Relaxed surfaces of Sc4CO3 (Pm-3m)

Miller indices refer to the conventional cell with roughly a = 4.5 Å. A slab's termination, or an adsorbate's site, needn't be the most stable one. Unless it was free, the lattice is the bulk crystal's, which may come from another functional.

A (100) slab with Sc12O10 beyond the crystal's formula (C2O16Sc20), relaxed in r2SCAN:
38
Lattice="6.3621 0 0 0 6.3621 0 0 0 23.8973" pbc="T T F"
O 1.559 1.622 7.429
O 4.803 1.622 7.429
Sc 0 3.181 7.372
O 1.559 4.74 7.429
O 4.803 4.74 7.429
Sc 3.181 0 7.51
Sc 0 0 7.578
Sc 3.181 3.181 7.578
O 0 0 9.73
C 3.181 0 9.665
Sc 1.626 1.555 9.698
Sc 4.736 1.555 9.698
O 3.181 3.181 9.73
Sc 1.626 4.807 9.698
Sc 4.736 4.807 9.698
Sc 0 0 11.949
Sc 3.181 0 11.858
O 1.591 1.591 11.949
O 4.772 1.591 11.949
Sc 3.181 3.181 11.949
O 1.591 4.772 11.949
O 4.772 4.772 11.949
Sc 0 3.181 12.039
O 0 0 14.167
Sc 1.555 1.626 14.199
Sc 4.807 1.626 14.199
C 0 3.181 14.232
O 3.181 3.181 14.167
Sc 1.555 4.736 14.199
Sc 4.807 4.736 14.199
Sc 0 0 16.32
Sc 3.181 3.181 16.32
Sc 0 3.181 16.388
Sc 3.181 0 16.525
O 1.622 1.559 16.468
O 4.74 1.559 16.468
O 1.622 4.803 16.468
O 4.74 4.803 16.468

A (100) slab with Sc2O2 beyond the crystal's formula (C2O8Sc10), relaxed in r2SCAN:
20
Lattice="4.4987 0 0 0 4.4987 0 0 0 23.8973" pbc="T T F"
O 2.249 0 7.429
O 0 2.249 7.429
Sc 2.249 2.249 7.531
Sc 0 0 7.562
O 0 0 9.732
Sc 2.249 0 9.699
Sc 0 2.249 9.699
C 2.249 2.249 9.665
Sc 0 0 11.949
O 2.249 0 11.949
O 0 2.249 11.949
Sc 2.249 2.249 11.949
O 0 0 14.166
Sc 2.249 0 14.199
Sc 0 2.249 14.199
C 2.249 2.249 14.232
Sc 0 0 16.335
Sc 2.249 2.249 16.366
O 2.249 0 16.468
O 0 2.249 16.468

A (100) slab with Sc12O8 beyond the crystal's formula (C4O20Sc28), relaxed in r2SCAN:
52
Lattice="6.3621 0 0 0 6.3621 0 0 0 28.396" pbc="T T F"
Sc 0 0 7.425
Sc 3.181 0 7.41
O 1.6 1.563 7.404
O 4.762 1.563 7.404
O 1.6 4.799 7.404
O 4.762 4.799 7.404
Sc 0 3.181 7.505
Sc 3.181 3.181 7.554
Sc 1.587 1.642 9.692
Sc 4.775 1.642 9.692
C 0 3.181 9.651
O 3.181 3.181 9.705
Sc 1.587 4.72 9.692
Sc 4.775 4.72 9.692
Sc 0 3.181 11.928
Sc 3.181 3.181 11.902
Sc 0 0 11.967
Sc 3.181 0 12.019
O 1.609 1.586 11.961
O 4.753 1.586 11.961
O 1.609 4.776 11.961
O 4.753 4.776 11.961
O 0 0 14.198
C 3.181 0 14.198
Sc 1.583 1.603 14.198
Sc 4.779 1.603 14.198
C 0 3.181 14.198
O 3.181 3.181 14.198
Sc 1.583 4.759 14.198
Sc 4.779 4.759 14.198
Sc 0 0 16.429
Sc 3.181 0 16.377
O 1.609 1.586 16.435
O 4.753 1.586 16.435
O 1.609 4.776 16.435
O 4.753 4.776 16.435
Sc 0 3.181 16.468
Sc 3.181 3.181 16.494
Sc 1.587 1.642 18.704
Sc 4.775 1.642 18.704
C 0 3.181 18.745
O 3.181 3.181 18.691
Sc 1.587 4.72 18.704
Sc 4.775 4.72 18.704
Sc 3.181 3.181 20.842
Sc 0 3.181 20.891
Sc 0 0 20.971
Sc 3.181 0 20.986
O 1.6 1.563 20.992
O 4.762 1.563 20.992
O 1.6 4.799 20.992
O 4.762 4.799 20.992

A (100) slab with Sc4O2 beyond the crystal's formula (C4O14Sc20), relaxed in r2SCAN:
38
Lattice="6.3621 0 0 0 6.3621 0 0 0 23.8973" pbc="T T F"
O 1.598 1.598 7.375
O 4.764 1.598 7.375
Sc 3.181 3.181 7.395
O 1.598 4.764 7.375
O 4.764 4.764 7.375
Sc 0 0 7.523
Sc 3.181 0 7.529
Sc 0 3.181 7.529
C 3.181 0 9.64
C 0 3.181 9.64
O 0 0 9.685
Sc 1.571 1.571 9.698
Sc 4.791 1.571 9.698
Sc 1.571 4.791 9.698
Sc 4.791 4.791 9.698
Sc 0 0 11.876
Sc 3.181 0 11.949
O 1.591 1.591 11.949
O 4.772 1.591 11.949
Sc 0 3.181 11.949
O 1.591 4.772 11.949
O 4.772 4.772 11.949
Sc 3.181 3.181 12.022
Sc 1.61 1.61 14.199
Sc 4.752 1.61 14.199
O 3.181 3.181 14.212
Sc 1.61 4.752 14.199
Sc 4.752 4.752 14.199
C 3.181 0 14.257
C 0 3.181 14.257
Sc 3.181 0 16.368
Sc 0 3.181 16.368
Sc 3.181 3.181 16.375
Sc 0 0 16.502
O 1.583 1.583 16.522
O 4.779 1.583 16.522
O 1.583 4.779 16.522
O 4.779 4.779 16.522

A (100) slab with Sc4O2 beyond the crystal's formula (C4O14Sc20), relaxed in r2SCAN:
38
Lattice="6.3621 0 0 0 6.3621 0 0 0 23.8973" pbc="T T F"
O 1.591 1.591 7.44
O 1.591 4.772 7.42
O 4.772 4.772 7.44
Sc 0.022 3.203 7.512
Sc 3.137 3.225 7.537
Sc 0.044 6.318 7.537
Sc 3.159 6.34 7.512
Sc 1.591 1.591 9.699
Sc 4.772 1.591 9.745
C 0.001 3.182 9.666
O 3.176 3.186 9.731
Sc 1.591 4.772 9.711
Sc 4.772 4.772 9.699
O 0.005 6.357 9.731
C 3.18 6.361 9.666
Sc 0 0 11.949
Sc 3.181 0 11.949
O 1.591 1.591 11.949
O 4.772 1.591 11.937
Sc 0 3.181 11.949
Sc 3.181 3.181 11.949
O 4.772 4.772 11.949
O 1.591 4.772 11.96
C 3.182 0.001 14.231
O 6.357 0.005 14.166
Sc 1.591 1.591 14.198
Sc 4.772 1.591 14.186
O 3.186 3.176 14.166
C 6.361 3.18 14.231
Sc 1.591 4.772 14.152
Sc 4.772 4.772 14.198
Sc 3.203 0.022 16.385
Sc 6.318 0.044 16.36
Sc 3.225 3.137 16.36
Sc 6.34 3.159 16.385
O 1.591 1.591 16.458
O 4.772 1.591 16.477
O 4.772 4.772 16.458

A (100) slab with Sc2 beyond the crystal's formula (C3O9Sc14), relaxed in r2SCAN:
26
Lattice="4.4987 0 0 0 4.4987 0 0 0 28.396" pbc="T T F"
Sc 0 0 7.227
O 2.249 0 7.24
O 0 2.249 7.24
Sc 2.249 2.249 7.445
Sc 2.249 0 9.632
Sc 0 2.249 9.632
C 2.249 2.249 9.57
Sc 2.249 2.249 11.901
Sc 0 0 11.983
O 2.249 0 11.972
O 0 2.249 11.972
O 0 0 14.198
Sc 2.249 0 14.198
Sc 0 2.249 14.198
C 2.249 2.249 14.198
Sc 0 0 16.413
O 2.249 0 16.424
O 0 2.249 16.424
Sc 2.249 2.249 16.495
Sc 2.249 0 18.764
Sc 0 2.249 18.764
C 2.249 2.249 18.826
Sc 2.249 2.249 20.951
Sc 0 0 21.169
O 2.249 0 21.156
O 0 2.249 21.156
